Relaxed surfaces of Ba2CaSn2N2 (P21/m)

Miller indices refer to the conventional cell with roughly a = 9.8 Å, b = 4.0 Å, c = 10.1 Å, beta = 108.8°. A slab's termination, or an adsorbate's site, needn't be the most stable one. Unless it was free, the lattice is the bulk crystal's, which may come from another functional.

A (10-1) slab (8 Ba, 4 Ca, 8 N and 8 Sn atoms), relaxed in r2SCAN:
28
Lattice="4.1011 0 0 0 11.5345 0 0 0 30.2728" pbc="T T F"
Ba 3.076 2.1 7.988
Sn 3.076 5.999 8.178
N 3.076 4.114 9.079
Ba 1.025 8.521 9.515
N 3.076 6.953 10.092
Ca 1.025 4.776 10.209
Sn 1.025 0.89 10.403
Sn 3.076 10.851 11.298
Ca 3.076 6.681 12.431
N 1.025 4.756 12.492
Ba 3.076 2.948 12.765
Ba 1.025 10.029 14.103
N 1.025 7.408 14.161
Sn 1.025 5.319 14.506
Sn 3.076 0.832 15.767
N 3.076 10.278 16.112
Ba 3.076 7.657 16.17
Ba 1.025 3.204 17.507
N 3.076 1.395 17.78
Ca 1.025 11.005 17.842
Sn 1.025 6.835 18.975
Sn 3.076 5.262 19.87
Ca 3.076 1.375 20.063
N 1.025 10.733 20.181
Ba 3.076 9.165 20.758
N 1.025 2.037 21.194
Sn 1.025 0.152 22.095
Ba 1.025 4.052 22.285

A (20-1) slab (12 Ba, 6 Ca, 12 N and 12 Sn atoms), relaxed in r2SCAN:
42
Lattice="4.1011 0 0 0 19.4118 0 0 0 28.733" pbc="T T F"
Ca 3.076 6.606 8.229
Ba 1.025 10.456 8.266
Sn 1.025 0.44 8.531
N 1.025 5.001 8.768
Sn 3.076 13.193 8.927
N 1.025 8.026 9.262
Ba 3.076 3.337 9.503
Ba 1.025 15.88 9.479
N 3.076 11.277 9.797
Sn 3.076 18.692 10.037
Sn 1.025 6.223 10.462
N 3.076 14.379 10.708
Ba 3.076 9.014 11.052
Ca 1.025 12.878 11.459
Ca 3.076 15.44 12.824
Ba 1.025 19.245 12.929
Sn 3.076 2.672 13.469
N 1.025 13.815 13.589
Sn 1.025 9.629 13.824
Ba 1.025 5.458 13.942
N 1.025 16.903 14.127
N 3.076 0.902 14.606
Ba 3.076 12.347 14.791
Sn 3.076 8.177 14.909
N 3.076 3.991 15.144
Sn 1.025 15.133 15.264
Ba 3.076 17.972 15.804
Ca 1.025 2.365 15.909
Ca 3.076 4.927 17.274
Ba 1.025 8.792 17.681
N 1.025 3.427 18.025
Sn 3.076 11.583 18.271
Sn 1.025 18.526 18.696
N 1.025 6.528 18.936
Ba 1.025 14.468 19.23
Ba 3.076 1.926 19.254
N 3.076 9.78 19.471
Sn 1.025 4.612 19.806
N 3.076 12.805 19.965
Sn 3.076 17.365 20.202
Ba 3.076 7.35 20.467
Ca 1.025 11.199 20.504

A (011) slab (12 Ba, 6 Ca, 12 N and 12 Sn atoms), relaxed in r2SCAN with the first 14 atoms held:
42
Lattice="9.6438 0 0 -3.2053 10.412 0 0 0 26.3311" pbc="T T F"
Ca 3.657 3.51 11.67
Sn 5.755 9.462 11.989
Ba 0.152 9.582 12.041
N 1.713 4.698 12.178
Ba 6.189 6.042 12.755
Sn 0.299 6.14 12.796
N 4.782 1.198 12.909
N 1.657 7.599 13.422
Sn 6.14 2.657 13.535
Ba 0.249 2.754 13.576
N 4.726 4.099 14.153
Ba 3.081 9.627 14.291
Sn -2.522 9.747 14.342
Ca 2.782 5.286 14.662
Sn -0.259 0.965 7.753
Ba 3.469 0.928 8.217
Ca 3.597 5.026 8.526
Sn 0.661 7.827 8.675
Ba 6.334 7.808 9.033
N 1.81 6.195 9.086
N 4.485 2.972 9.374
N 1.477 9.391 9.745
Sn 6.159 4.225 9.809
Ba 0.166 4.39 9.827
Sn 0.644 0.925 10.345
N 4.929 5.924 10.296
Ba 6.365 0.868 10.378
Ca 2.81 6.975 11.073
Ca 3.628 1.822 15.258
N 1.509 2.872 16.035
Ba 0.073 7.929 15.953
Sn 5.794 7.872 15.986
Ba 6.273 4.406 16.504
Sn 0.28 4.571 16.522
N 1.756 9.818 16.586
N 1.953 5.824 16.958
N 4.629 2.602 17.245
Ba 0.105 0.988 17.298
Sn 5.778 0.97 17.656
Ca 2.842 3.771 17.805
Ba 2.969 7.869 18.115
Sn 6.697 7.832 18.578
